Relaxed structures: P-3m1 MgBr2(0001) on Pnma SrGd2O4(100)

6 cells of MgBr2(0001) on 2 of SrGd2O4(100), with [1-100] along [010]; the film is strained by +4.4% and +4.2% in the plane and −2.8% along its normal. The learned potential PET-MAD placed the film on the substrate, for up to three pairs of terminations. DFT then relaxed up to 6 Å on each side of the interface, with the rest of the substrate held and the rest of the film rigid, and the same atoms of each slab alone.

The interface (36 Br, 32 Gd, 18 Mg, 64 O and 16 Sr atoms), relaxed in r2SCAN+rVV10:
166
Lattice="6.9009 0 0 0 11.9805 0 0 0 50.4" pbc="T T F"
Sr 0.867 7.939 6.519
Sr 4.317 7.939 6.519
O 2.589 9.642 6.753
O 6.04 9.642 6.753
O 2.587 6.229 7.432
O 6.037 6.229 7.432
Gd 0.861 10.694 7.963
Gd 4.311 10.694 7.963
O 0.863 0.871 8.143
O 4.314 0.871 8.143
Gd 0.864 4.712 8.164
Gd 4.314 4.712 8.164
O 2.589 3.558 8.753
O 6.04 3.558 8.753
O 0.864 8.555 8.945
O 4.314 8.555 8.945
Gd 2.588 1.353 9.405
Gd 6.039 1.353 9.405
O 2.588 11.008 9.509
O 6.039 11.008 9.509
Gd 2.589 7.381 9.571
Gd 6.04 7.381 9.571
O 0.861 5.789 10.028
O 4.311 5.789 10.028
O 0.863 2.147 10.922
O 4.314 2.147 10.922
Sr 2.587 4.106 11.308
Sr 6.038 4.106 11.308
Sr 0.864 10.271 11.26
Sr 4.314 10.271 11.26
O 2.587 8.071 11.652
O 6.038 8.071 11.652
O 2.588 11.764 12.46
O 6.038 11.764 12.46
Gd 0.863 7.316 12.939
Gd 4.313 7.316 12.939
Gd 0.863 1.348 13.024
Gd 4.313 1.348 13.024
O 0.863 5.039 13.043
O 4.313 5.039 13.043
O 2.588 2.597 13.664
O 6.038 2.597 13.664
O 0.863 9.384 13.878
O 4.313 9.384 13.878
O 2.588 6.941 14.499
O 6.038 6.941 14.499
Gd 2.588 10.633 14.519
Gd 6.038 10.633 14.519
Gd 2.588 4.664 14.603
Gd 6.038 4.664 14.603
O 0.863 0.216 15.082
O 4.313 0.216 15.082
O 0.863 3.839 15.925
O 4.313 3.839 15.925
Sr 2.588 1.79 16.284
Sr 6.038 1.79 16.284
Sr 0.863 7.78 16.285
Sr 4.313 7.78 16.285
O 2.588 9.829 16.644
O 6.038 9.829 16.644
O 2.588 6.207 17.487
O 6.038 6.207 17.487
Gd 0.863 10.654 17.966
Gd 4.313 10.654 17.966
O 0.863 0.951 18.07
O 4.313 0.951 18.07
Gd 0.863 4.642 18.051
Gd 4.313 4.642 18.051
O 2.588 3.394 18.691
O 6.038 3.394 18.691
O 0.863 8.587 18.906
O 4.313 8.587 18.906
Gd 2.588 7.338 19.546
Gd 6.038 7.338 19.546
O 2.588 11.03 19.526
O 6.038 11.03 19.526
Gd 2.588 1.326 19.631
Gd 6.038 1.326 19.631
O 0.863 5.774 20.109
O 4.313 5.774 20.109
O 0.861 2.141 20.948
O 4.314 2.141 20.949
Sr 2.587 4.27 21.327
Sr 6.037 4.275 21.324
Sr 0.862 10.093 21.278
Sr 4.312 10.094 21.278
O 2.587 8.167 21.677
O 6.037 8.166 21.678
O 2.586 11.751 22.575
O 6.036 11.75 22.57
Gd 0.859 1.381 23.017
Gd 4.311 1.382 23.018
O 0.861 5.007 23.105
O 4.311 5.006 23.105
Gd 0.86 7.339 23.178
Gd 4.313 7.339 23.178
O 2.585 2.574 23.681
O 6.036 2.557 23.713
O 0.861 9.537 23.847
O 4.311 9.537 23.846
O 2.587 6.894 24.519
O 6.037 6.888 24.519
Gd 2.586 10.682 24.478
Gd 6.036 10.682 24.473
Gd 2.586 4.715 24.685
Gd 6.037 4.702 24.693
O 0.86 0.246 25.202
O 4.31 0.246 25.203
O 0.86 3.687 25.938
O 4.312 3.68 25.939
Sr 2.579 1.933 26.05
Sr 6.03 1.899 26.092
Br 6.203 7.186 28.773
Br 2.742 9.233 28.801
Br 2.748 5.146 28.854
Br 6.169 11.255 28.883
Br 2.719 1.186 29.083
Br 6.175 3.155 29.051
Mg 3.903 7.164 30.181
Mg 0.438 9.15 30.227
Mg 0.482 5.254 30.263
Mg 3.879 3.281 30.442
Mg 3.889 11.115 30.388
Mg 0.384 1.201 30.538
Br 1.617 7.224 31.704
Br 5.052 9.142 31.714
Br 5.074 5.27 31.77
Br 1.555 11.11 31.798
Br 4.993 1.155 31.881
Br 1.593 3.247 31.854
Br 2.736 1.198 35.014
Br 6.186 3.195 35.014
Br 2.736 5.192 35.014
Br 6.186 7.188 35.014
Br 2.736 9.185 35.014
Br 6.186 11.182 35.014
Mg 0.437 1.198 36.451
Mg 3.888 3.195 36.451
Mg 0.437 5.192 36.451
Mg 3.888 7.189 36.451
Mg 0.437 9.185 36.451
Mg 3.888 11.182 36.451
Br 5.037 1.198 37.89
Br 1.587 3.194 37.89
Br 5.037 5.191 37.89
Br 1.587 7.188 37.89
Br 5.037 9.184 37.89
Br 1.587 11.181 37.89
Br 2.732 1.198 41.088
Br 6.182 3.195 41.088
Br 2.732 5.192 41.088
Br 6.182 7.188 41.088
Br 2.732 9.185 41.088
Br 6.182 11.182 41.088
Mg 0.43 1.199 42.525
Mg 3.881 3.196 42.525
Mg 0.43 5.193 42.525
Mg 3.881 7.189 42.525
Mg 0.43 9.186 42.525
Mg 3.881 11.183 42.525
Br 5.032 1.197 43.971
Br 1.582 3.194 43.971
Br 5.032 5.191 43.971
Br 1.582 7.188 43.971
Br 5.032 9.184 43.971
Br 1.582 11.181 43.971

The strained slab of P-3m1 MgBr2(0001) alone (36 Br and 18 Mg atoms), relaxed in r2SCAN+rVV10:
54
Lattice="6.9009 0 0 0 11.9805 0 0 0 28.8" pbc="T T F"
Br 2.727 1.193 6.87
Br 6.177 3.19 6.87
Br 2.727 5.186 6.87
Br 6.177 7.183 6.87
Br 2.727 9.18 6.87
Br 6.177 11.177 6.87
Mg 0.426 1.195 8.316
Mg 3.877 3.192 8.316
Mg 0.426 5.189 8.316
Mg 3.877 7.185 8.316
Mg 0.426 9.182 8.316
Mg 3.877 11.179 8.316
Br 5.029 1.193 9.754
Br 1.578 3.19 9.754
Br 5.029 5.186 9.754
Br 1.578 7.183 9.754
Br 5.029 9.18 9.754
Br 1.578 11.177 9.754
Br 2.727 1.191 12.973
Br 6.177 3.188 12.973
Br 2.727 5.185 12.973
Br 6.177 7.181 12.973
Br 2.727 9.178 12.973
Br 6.177 11.175 12.973
Mg 0.428 1.192 14.411
Mg 3.879 3.188 14.411
Mg 0.428 5.185 14.411
Mg 3.879 7.182 14.411
Mg 0.428 9.179 14.411
Mg 3.879 11.175 14.411
Br 5.029 1.191 15.849
Br 1.578 3.187 15.849
Br 5.029 5.184 15.849
Br 1.578 7.181 15.849
Br 5.029 9.178 15.849
Br 1.578 11.174 15.849
Br 2.723 1.191 19.048
Br 6.173 3.188 19.048
Br 2.723 5.185 19.048
Br 6.173 7.181 19.048
Br 2.723 9.178 19.048
Br 6.173 11.175 19.048
Mg 0.421 1.192 20.485
Mg 3.872 3.189 20.485
Mg 0.421 5.186 20.485
Mg 3.872 7.183 20.485
Mg 0.421 9.179 20.485
Mg 3.872 11.176 20.485
Br 5.024 1.19 21.93
Br 1.573 3.187 21.93
Br 5.024 5.184 21.93
Br 1.573 7.181 21.93
Br 5.024 9.177 21.93
Br 1.573 11.174 21.93
